Relaxed structures: P63/mmc Ti(0001) on Pc Ag2ZnSiS4(010)

14 cells of Ti(0001) on 2 of Ag2ZnSiS4(010), with [10-10] along [001]; the film is strained by +0.9% and −4.2% in the plane and +0.9% along its normal. The learned potential PET-MAD placed the film on the substrate, for up to three pairs of terminations. DFT then relaxed up to 6 Å on each side of the interface, with the rest of the substrate held and the rest of the film rigid, and the same atoms of each slab alone.

The interface (Ag24S48Si12Ti70Zn12), relaxed in r2SCAN+rVV10:
166
Lattice="6.3372 7.8577 0 -6.4669 7.8577 0 0 0 43.2" pbc="T T F"
S -2.709 6.219 7.027
S 3.693 6.219 7.027
S -2.426 9.695 7.351
S 3.976 9.695 7.351
Ag -0.472 5.83 7.907
Ag -0.537 13.687 7.907
S -5.384 7.921 7.954
S 1.018 7.921 7.954
Zn -0.246 1.883 8.092
Zn -0.311 9.741 8.092
Si -3.228 7.889 8.167
Si 3.174 7.889 8.167
Ag -3.052 4.118 8.38
Ag -3.117 11.976 8.38
S 0.747 3.829 8.725
S 0.682 11.687 8.725
S -2.614 7.838 10.254
Ag -0.065 7.834 10.308
S 3.788 7.838 10.254
Ag -0.129 15.692 10.308
Si 0.008 3.986 10.73
Si -0.057 11.844 10.73
S -2.123 4.074 10.8
S -2.188 11.932 10.8
Zn -3.211 5.993 11.505
Zn 3.191 5.993 11.505
S 0.851 5.757 11.555
Ag -3.381 9.839 11.564
Ag 3.022 9.839 11.564
S 0.786 13.615 11.555
S 0.596 2.172 11.7
S 0.531 10.03 11.7
S -2.624 6.128 13.777
S 3.778 6.128 13.777
Zn -0.024 2.027 13.95
Ag -0.141 5.905 13.911
S -2.413 9.647 13.934
S 3.99 9.647 13.934
Zn -0.089 9.884 13.95
Ag -0.206 13.762 13.911
S -5.376 7.997 14.702
S 1.026 7.997 14.702
Si -3.25 7.895 14.801
Si 3.152 7.895 14.801
Ag -3.233 3.929 15.005
Ag 3.169 3.929 15.005
S 0.648 3.872 15.177
S 0.583 11.729 15.177
S -2.586 7.801 16.828
S 3.817 7.801 16.828
Ag 0 0 17
Ag -0.065 7.858 17
Si -0.017 3.966 17.204
Si -0.082 11.823 17.204
S -2.143 4.068 17.303
S -2.207 11.926 17.303
S 0.821 5.719 18.071
Zn -3.257 5.955 18.055
Zn 3.145 5.955 18.055
Ag -3.375 9.834 18.094
Ag 3.027 9.834 18.094
S 0.756 13.576 18.071
S 0.61 2.199 18.228
S 0.545 10.057 18.228
S 3.962 6.173 20.203
S -2.643 6.147 20.298
S -2.443 9.736 20.388
S 4.043 9.808 20.432
Ag -0.154 5.797 20.492
Zn -0.102 9.887 20.471
Ag 0.053 13.815 20.549
Zn 0.063 2.043 20.576
S 1.159 7.978 21.004
Si 3.288 7.964 21.17
Ag 3.081 4.056 21.274
Si -3.222 7.962 21.285
S -5.33 8.061 21.564
Ag 2.876 11.862 21.595
S 0.339 11.606 21.941
S 0.668 3.926 21.966
S 4.161 7.757 23.081
S -2.212 8.077 23.144
Ag 0.252 7.493 23.234
S -2.222 4.256 23.863
Si -0.09 4.069 24.012
Si -0.027 11.15 24.047
Ag 3.951 9.645 24.813
Ag -0.303 15.153 24.806
Zn -2.103 6.526 24.944
Ag -3.941 8.347 24.929
Zn 3.385 6.897 25.039
S 0.831 9.332 25.04
S -2.005 11.376 25.031
S 1.141 12.681 25.017
S 0.678 2.409 25.069
S 0.782 5.764 25.072
Ti -3.196 4.29 26.347
Ti 1.609 3.877 26.87
Ti -0.419 8.277 26.883
Ti 0.142 11.102 26.874
Ti 2.366 9.369 27.026
Ti -2.563 9.957 27.009
Ti -2.142 12.883 26.983
Ti 0.653 13.944 27.048
Ti -1.038 2.76 27.061
Ti -0.799 5.458 27.07
Ti -5.38 8.804 27.115
Ti 2 6.637 27.208
Ti 4.677 7.817 27.152
Ti -3.083 7.114 27.284
Ti 1.321 12.291 29.113
Ti 0.728 9.488 29.228
Ti -4.251 10.122 29.216
Ti 3.508 10.669 29.159
Ti -1.442 11.248 29.224
Ti -0.536 1.144 29.343
Ti 0.032 3.964 29.288
Ti 2.697 4.998 29.262
Ti -2.423 5.474 29.279
Ti 0.246 6.756 29.269
Ti -1.936 8.429 29.324
Ti -1.07 14.012 29.269
Ti -4.752 7.307 29.405
Ti 3.092 7.876 29.383
Ti -1.185 2.704 31.639
Ti 1.549 3.826 31.639
Ti -3.486 4.388 31.639
Ti -0.751 5.51 31.639
Ti 1.983 6.633 31.639
Ti -3.052 7.194 31.639
Ti 4.718 7.755 31.639
Ti -0.317 8.316 31.639
Ti -5.352 8.878 31.639
Ti 2.417 9.439 31.639
Ti -2.618 10 31.639
Ti 0.117 11.123 31.639
Ti -2.184 12.807 31.639
Ti 0.551 13.929 31.639
Ti -0.515 1.119 34.013
Ti -0.081 3.925 34.013
Ti 2.654 5.048 34.013
Ti -2.381 5.609 34.013
Ti 0.353 6.732 34.013
Ti -4.681 7.293 34.013
Ti 3.088 7.854 34.013
Ti -1.947 8.415 34.013
Ti 0.787 9.538 34.013
Ti -4.247 10.099 34.013
Ti 3.522 10.661 34.013
Ti -1.513 11.222 34.013
Ti 1.222 12.344 34.013
Ti -1.079 14.028 34.013
Ti -1.172 2.673 36.207
Ti 1.563 3.796 36.207
Ti -3.472 4.357 36.207
Ti -0.737 5.479 36.207
Ti 1.997 6.602 36.207
Ti -3.038 7.163 36.207
Ti 4.731 7.724 36.207
Ti -0.303 8.286 36.207
Ti -5.338 8.847 36.207
Ti 2.431 9.408 36.207
Ti -2.604 9.97 36.207
Ti 0.131 11.092 36.207
Ti -2.17 12.776 36.207
Ti 0.565 13.898 36.207

The strained slab of P63/mmc Ti(0001) alone (Ti70), relaxed in r2SCAN+rVV10:
70
Lattice="6.3372 7.8577 0 -6.4669 7.8577 0 0 0 22.4" pbc="T T F"
Ti -1.168 2.678 6.648
Ti 1.567 3.8 6.645
Ti -3.468 4.361 6.646
Ti -0.731 5.485 6.648
Ti 2.004 6.607 6.647
Ti -3.032 7.169 6.646
Ti 4.736 7.728 6.642
Ti -0.299 8.29 6.645
Ti -5.335 8.852 6.644
Ti 2.436 9.412 6.646
Ti 0.136 11.098 6.646
Ti -2.165 12.78 6.646
Ti -2.601 9.973 6.65
Ti 0.57 13.904 6.651
Ti -0.502 1.095 8.82
Ti -0.068 3.904 8.822
Ti 2.665 5.025 8.821
Ti -2.37 5.588 8.82
Ti 0.367 6.712 8.821
Ti -4.667 7.274 8.822
Ti 3.102 7.833 8.822
Ti -1.933 8.393 8.822
Ti 0.8 9.516 8.82
Ti -4.237 10.078 8.822
Ti 3.534 10.639 8.822
Ti -1.499 11.201 8.822
Ti 1.234 12.323 8.823
Ti -1.069 14.008 8.822
Ti -1.184 2.695 11.201
Ti 1.55 3.818 11.201
Ti -3.485 4.379 11.201
Ti -0.75 5.501 11.201
Ti 1.984 6.624 11.201
Ti -3.051 7.185 11.201
Ti 4.719 7.746 11.201
Ti -0.316 8.308 11.201
Ti -5.351 8.869 11.201
Ti 2.418 9.43 11.201
Ti -2.617 9.992 11.201
Ti 0.118 11.114 11.201
Ti -2.183 12.798 11.201
Ti 0.552 13.92 11.201
Ti -0.514 1.11 13.575
Ti -0.08 3.917 13.575
Ti 2.655 5.039 13.575
Ti -2.38 5.6 13.575
Ti 0.354 6.723 13.575
Ti -4.68 7.284 13.575
Ti 3.089 7.845 13.575
Ti -1.946 8.407 13.575
Ti 0.789 9.529 13.575
Ti -4.246 10.091 13.575
Ti 3.523 10.652 13.575
Ti -1.512 11.213 13.575
Ti 1.223 12.335 13.575
Ti -1.078 14.019 13.575
Ti -1.171 2.664 15.769
Ti 1.564 3.787 15.769
Ti -3.471 4.348 15.769
Ti -0.736 5.471 15.769
Ti 1.998 6.593 15.769
Ti -3.037 7.154 15.769
Ti 4.733 7.716 15.769
Ti -0.302 8.277 15.769
Ti -5.337 8.838 15.769
Ti 2.432 9.399 15.769
Ti -2.603 9.961 15.769
Ti 0.132 11.083 15.769
Ti -2.169 12.767 15.769
Ti 0.566 13.89 15.769
